Relaxed structures: Pm-3m ZrIr3(100) on I-42m Cu2ZnSiTe4(001)

5 cells of ZrIr3(100) on 2 of Cu2ZnSiTe4(001), with [02-1] along [110]; the film is strained by −4.5% and −4.5% in the plane and +3.8% along its normal. The learned potential PET-MAD placed the film on the substrate, for up to three pairs of terminations. DFT then relaxed up to 6 Å on each side of the interface, with the rest of the substrate held and the rest of the film rigid, and the same atoms of each slab alone.

The interface (16 Cu, 45 Ir, 8 Si, 32 Te, 8 Zn and 15 Zr atoms), relaxed in r2SCAN+rVV10:
124
Lattice="5.952 5.952 0 -5.952 5.952 0 0 0 46.08" pbc="T T F"
Cu -2.992 5.987 6.54
Cu 2.96 5.987 6.54
Te -1.198 1.608 6.676
Te 1.218 4.357 6.677
Te -1.198 7.56 6.676
Te 1.218 10.309 6.677
Zn -2.978 8.921 8.178
Zn 2.974 8.921 8.178
Si -0.004 5.951 8.25
Si 5.948 5.951 8.25
Te -1.465 4.514 9.775
Te 4.487 4.514 9.775
Te -4.492 7.389 9.778
Te 1.46 7.389 9.778
Cu 0 2.976 11.205
Cu -2.976 5.952 11.205
Cu 2.976 5.952 11.205
Cu 0 8.928 11.205
Te -1.536 1.536 12.631
Te -4.416 4.416 12.631
Te 1.536 4.416 12.631
Te -1.536 7.488 12.631
Zn 0 0 14.167
Si -2.976 2.976 14.167
Si 2.976 2.976 14.167
Zn 0 5.952 14.167
Te 1.536 1.536 15.703
Te -1.536 4.416 15.703
Te 4.416 4.416 15.703
Te 1.536 7.488 15.703
Cu 0 2.976 17.128
Cu -2.976 5.952 17.128
Cu 2.976 5.952 17.128
Cu 0 8.928 17.128
Te -1.44 1.44 18.553
Te -4.512 4.512 18.553
Te 1.44 4.512 18.553
Te -1.44 7.392 18.553
Si 0 0 20.089
Zn -2.976 2.976 20.089
Zn 2.976 2.976 20.089
Si 0 5.952 20.089
Te 1.44 1.44 21.625
Te -1.44 4.512 21.625
Te 4.512 4.512 21.625
Te 1.44 7.392 21.625
Cu 0 2.976 23.051
Cu -2.976 5.952 23.051
Cu 2.976 5.952 23.051
Cu 0 8.928 23.051
Te -1.425 7.343 24.333
Te 4.519 7.366 24.337
Te 1.58 4.445 24.612
Te -4.39 4.452 24.651
Si -2.773 2.858 25.886
Si -2.738 8.828 25.855
Te 1.097 1.722 26.962
Te 1.048 7.604 26.981
Zn 1.137 4.613 27.402
Zn 1.123 10.575 27.387
Cu -1.149 3.313 27.477
Te -2.047 5.836 27.477
Te 3.891 5.853 27.488
Cu -1.14 9.257 27.467
Ir -4.073 6.384 29.173
Ir 1.927 6.39 29.205
Ir 0.698 2.83 29.332
Ir 0.748 8.787 29.333
Ir -1.652 1.656 29.407
Ir -2.846 3.994 29.352
Ir 3.089 3.975 29.372
Ir -0.443 5.176 29.377
Ir -1.664 7.597 29.384
Ir -0.449 11.119 29.395
Ir 0.121 6.982 31.335
Zr 0.13 1.036 31.372
Ir -1.054 3.423 31.386
Zr 1.34 4.603 31.407
Zr -2.264 5.785 31.379
Ir 3.702 5.783 31.355
Ir -3.442 8.165 31.359
Zr 2.508 8.152 31.38
Zr -1.053 9.373 31.414
Ir 1.332 10.55 31.362
Ir 0.728 2.814 33.436
Ir -2.847 4.005 33.442
Ir 3.111 4.004 33.44
Ir -0.466 5.197 33.439
Ir -4.035 6.387 33.439
Ir 1.913 6.39 33.434
Ir -1.652 7.569 33.433
Ir 4.296 7.574 33.434
Ir 0.727 8.765 33.438
Ir -0.465 11.152 33.439
Zr 0.131 1.029 35.484
Ir -1.059 3.41 35.507
Zr 1.322 4.6 35.484
Zr -2.25 5.79 35.484
Ir 3.703 5.79 35.507
Ir 0.131 6.981 35.507
Ir -3.44 8.171 35.507
Zr 2.512 8.171 35.484
Zr -1.059 9.362 35.484
Ir 1.322 10.552 35.507
Ir 0.729 2.812 37.538
Ir -2.842 4.003 37.538
Ir 3.109 4.005 37.54
Ir -0.462 5.195 37.54
Ir -4.033 6.386 37.54
Ir 1.92 6.383 37.538
Ir -1.652 7.574 37.538
Ir 4.3 7.576 37.54
Ir 0.729 8.767 37.54
Ir -0.461 11.145 37.538
Ir -1.057 3.407 39.524
Ir 3.705 5.788 39.524
Ir 0.134 6.978 39.524
Ir -3.438 8.169 39.524
Ir 1.324 10.55 39.524
Zr 0.133 1.029 39.648
Zr 1.324 4.6 39.648
Zr -2.247 5.79 39.648
Zr 2.514 8.171 39.648
Zr -1.057 9.362 39.648

The strained slab of Pm-3m ZrIr3(100) alone (45 Ir and 15 Zr atoms), relaxed in r2SCAN+rVV10:
60
Lattice="5.952 5.952 0 -5.952 5.952 0 0 0 24" pbc="T T F"
Ir 0.729 2.811 6.84
Ir -2.842 4.002 6.84
Ir 3.11 4.001 6.84
Ir -0.461 5.192 6.84
Ir -4.033 6.382 6.84
Ir 1.919 6.382 6.84
Ir -1.652 7.573 6.84
Ir 4.3 7.572 6.84
Ir 0.729 8.763 6.84
Ir -0.462 11.144 6.84
Zr 0.134 1.025 8.813
Ir -1.057 3.406 8.843
Zr 1.324 4.597 8.814
Zr -2.247 5.787 8.813
Ir 3.705 5.787 8.843
Ir 0.134 6.977 8.843
Ir -3.438 8.168 8.843
Zr 2.514 8.168 8.813
Zr -1.057 9.358 8.814
Ir 1.324 10.549 8.843
Ir 0.729 2.811 10.893
Ir -2.842 4.002 10.893
Ir 3.109 4.001 10.893
Ir -0.462 5.192 10.893
Ir -4.033 6.382 10.893
Ir 1.919 6.382 10.893
Ir -1.652 7.573 10.893
Ir 4.3 7.573 10.893
Ir 0.729 8.763 10.893
Ir -0.462 11.144 10.893
Zr 0.133 1.026 12.941
Zr 1.324 4.597 12.941
Zr -2.248 5.787 12.941
Zr 2.514 8.168 12.941
Zr -1.057 9.358 12.941
Ir -1.057 3.406 12.964
Ir 3.705 5.787 12.964
Ir 0.133 6.978 12.964
Ir -3.438 8.168 12.964
Ir 1.324 10.549 12.964
Ir 0.731 2.809 14.996
Ir -2.84 3.999 14.996
Ir 3.111 4.002 14.997
Ir -0.46 5.192 14.997
Ir -4.031 6.383 14.997
Ir 1.921 6.38 14.996
Ir -1.65 7.571 14.996
Ir 4.302 7.573 14.997
Ir 0.731 8.763 14.997
Ir -0.459 11.142 14.996
Ir -1.055 3.404 16.981
Ir 3.707 5.785 16.981
Ir 0.136 6.975 16.981
Ir -3.435 8.166 16.981
Ir 1.326 10.546 16.981
Zr 0.135 1.026 17.105
Zr 1.326 4.597 17.105
Zr -2.245 5.787 17.105
Zr 2.516 8.168 17.105
Zr -1.055 9.358 17.105

The interface (16 Cu, 45 Ir, 8 Si, 32 Te, 8 Zn and 15 Zr atoms), relaxed in r2SCAN+rVV10:
124
Lattice="5.952 5.952 0 -5.952 5.952 0 0 0 48" pbc="T T F"
Cu -2.992 5.987 7.213
Cu 2.96 5.987 7.213
Te -1.198 1.608 7.349
Te 1.218 4.357 7.349
Te -1.198 7.56 7.349
Te 1.218 10.309 7.349
Si -0.004 5.951 8.923
Si 5.948 5.951 8.923
Zn -2.978 8.921 8.851
Zn 2.974 8.921 8.851
Te -1.465 4.514 10.448
Te 4.487 4.514 10.448
Te -4.492 7.389 10.451
Te 1.46 7.389 10.451
Cu 0 2.976 11.878
Cu -2.976 5.952 11.878
Cu 2.976 5.952 11.878
Cu 0 8.928 11.878
Te -1.536 1.536 13.303
Te -4.416 4.416 13.303
Te 1.536 4.416 13.303
Te -1.536 7.488 13.303
Zn 0 0 14.839
Si -2.976 2.976 14.839
Si 2.976 2.976 14.839
Zn 0 5.952 14.839
Te 1.536 1.536 16.375
Te -1.536 4.416 16.375
Te 4.416 4.416 16.375
Te 1.536 7.488 16.375
Cu 0 2.976 17.801
Cu -2.976 5.952 17.801
Cu 2.976 5.952 17.801
Cu 0 8.928 17.801
Te -1.44 1.44 19.226
Te -4.512 4.512 19.226
Te 1.44 4.512 19.226
Te -1.44 7.392 19.226
Si 0 0 20.762
Zn -2.976 2.976 20.762
Zn 2.976 2.976 20.762
Si 0 5.952 20.762
Te 1.44 1.44 22.298
Te -1.44 4.512 22.298
Te 4.512 4.512 22.298
Te 1.44 7.392 22.298
Cu 0 2.976 23.724
Cu -2.976 5.952 23.724
Cu 2.976 5.952 23.724
Cu 0 8.928 23.724
Te -4.353 4.411 25.085
Te 1.45 4.462 25.085
Te -1.55 7.495 25.073
Te 4.396 7.473 25.354
Si 3.162 3.207 26.585
Zn -5.686 5.943 26.711
Zn 0.054 6.205 26.716
Si 2.728 8.859 26.9
Te -1.52 4.437 28.214
Te 1.722 1.8 28.259
Cu 1.094 7.983 28.306
Te -0.581 9.796 28.256
Te 2.251 5.761 28.424
Cu 4.643 7.043 28.387
Zr 0.202 3.181 30.486
Zr -4.516 5.549 30.614
Zr -0.948 6.789 30.592
Zr 2.731 7.949 30.642
Ir -2.14 4.412 30.742
Zr 3.851 4.372 30.72
Ir -3.321 7.942 30.722
Ir 0.319 9.111 30.681
Ir 1.437 5.55 30.817
Ir 5.063 6.765 30.802
Ir 2.03 3.767 32.748
Ir -0.342 4.979 32.729
Ir -2.711 6.159 32.736
Ir 0.852 7.347 32.732
Ir -1.521 8.529 32.716
Ir 2.048 9.718 32.74
Ir -0.319 10.9 32.749
Ir 0.866 1.39 32.761
Ir -1.502 2.605 32.758
Ir 3.247 6.165 32.765
Zr 0.262 3.187 34.812
Ir -2.124 4.374 34.819
Zr 3.835 4.365 34.799
Zr -4.5 5.558 34.808
Ir 1.456 5.564 34.821
Zr -0.924 6.749 34.801
Ir 5.026 6.753 34.825
Ir -3.31 7.939 34.815
Zr 2.643 7.946 34.806
Ir 0.263 9.128 34.823
Ir 0.858 1.395 36.87
Ir -1.524 2.585 36.87
Ir 2.047 3.775 36.87
Ir -0.333 4.966 36.87
Ir -2.714 6.156 36.87
Ir 3.239 6.156 36.87
Ir 0.857 7.346 36.87
Ir -1.523 8.537 36.87
Ir 2.048 9.727 36.87
Ir -0.333 10.918 36.87
Zr 0.263 3.181 38.893
Ir -2.118 4.371 38.918
Zr 3.834 4.371 38.893
Zr -4.499 5.562 38.893
Ir 1.454 5.561 38.918
Zr -0.927 6.752 38.893
Ir 5.025 6.751 38.918
Ir -3.308 7.942 38.918
Zr 2.644 7.942 38.893
Ir 0.263 9.132 38.918
Ir 0.856 1.396 40.893
Ir -1.523 2.586 40.892
Ir 2.048 3.776 40.892
Ir -0.334 4.967 40.893
Ir -2.714 6.157 40.892
Ir 3.237 6.158 40.893
Ir 0.857 7.348 40.892
Ir -1.525 8.538 40.893
Ir 2.047 9.729 40.893
Ir -0.333 10.919 40.892

The strained slab of Pm-3m ZrIr3(100) alone (45 Ir and 15 Zr atoms), relaxed in r2SCAN+rVV10:
60
Lattice="5.952 5.952 0 -5.952 5.952 0 0 0 24" pbc="T T F"
Zr 0.26 3.187 6.778
Zr 3.831 4.377 6.778
Zr -4.502 5.568 6.778
Zr -0.931 6.758 6.778
Zr 2.64 7.949 6.778
Ir -2.121 4.377 6.992
Ir 1.45 5.568 6.992
Ir 5.021 6.758 6.992
Ir -3.311 7.949 6.992
Ir 0.26 9.139 6.992
Ir 0.855 1.402 8.967
Ir -1.526 2.592 8.967
Ir 2.045 3.782 8.967
Ir -0.335 4.973 8.967
Ir -2.717 6.163 8.967
Ir 3.236 6.163 8.967
Ir 0.854 7.354 8.967
Ir -1.526 8.544 8.967
Ir 2.045 9.734 8.967
Ir -0.336 10.925 8.967
Zr 0.259 3.187 11.007
Ir -2.121 4.378 11.028
Zr 3.831 4.378 11.007
Zr -4.502 5.568 11.007
Ir 1.45 5.568 11.028
Zr -0.931 6.758 11.007
Ir 5.021 6.758 11.028
Ir -3.312 7.949 11.028
Zr 2.64 7.949 11.007
Ir 0.259 9.139 11.028
Ir 0.855 1.402 13.081
Ir -1.527 2.592 13.081
Ir 2.045 3.782 13.081
Ir -0.335 4.973 13.081
Ir -2.717 6.163 13.081
Ir 3.236 6.163 13.081
Ir 0.854 7.353 13.081
Ir -1.526 8.544 13.081
Ir 2.046 9.735 13.081
Ir -0.336 10.925 13.081
Zr 0.26 3.188 15.104
Ir -2.12 4.378 15.129
Zr 3.832 4.378 15.104
Zr -4.501 5.569 15.104
Ir 1.451 5.568 15.129
Zr -0.93 6.759 15.104
Ir 5.022 6.758 15.129
Ir -3.311 7.949 15.129
Zr 2.641 7.949 15.104
Ir 0.26 9.139 15.129
Ir 0.854 1.403 17.105
Ir -1.526 2.593 17.103
Ir 2.045 3.783 17.103
Ir -0.337 4.974 17.105
Ir -2.717 6.164 17.103
Ir 3.234 6.165 17.105
Ir 0.855 7.355 17.103
Ir -1.527 8.546 17.105
Ir 2.044 9.736 17.105
Ir -0.336 10.926 17.103
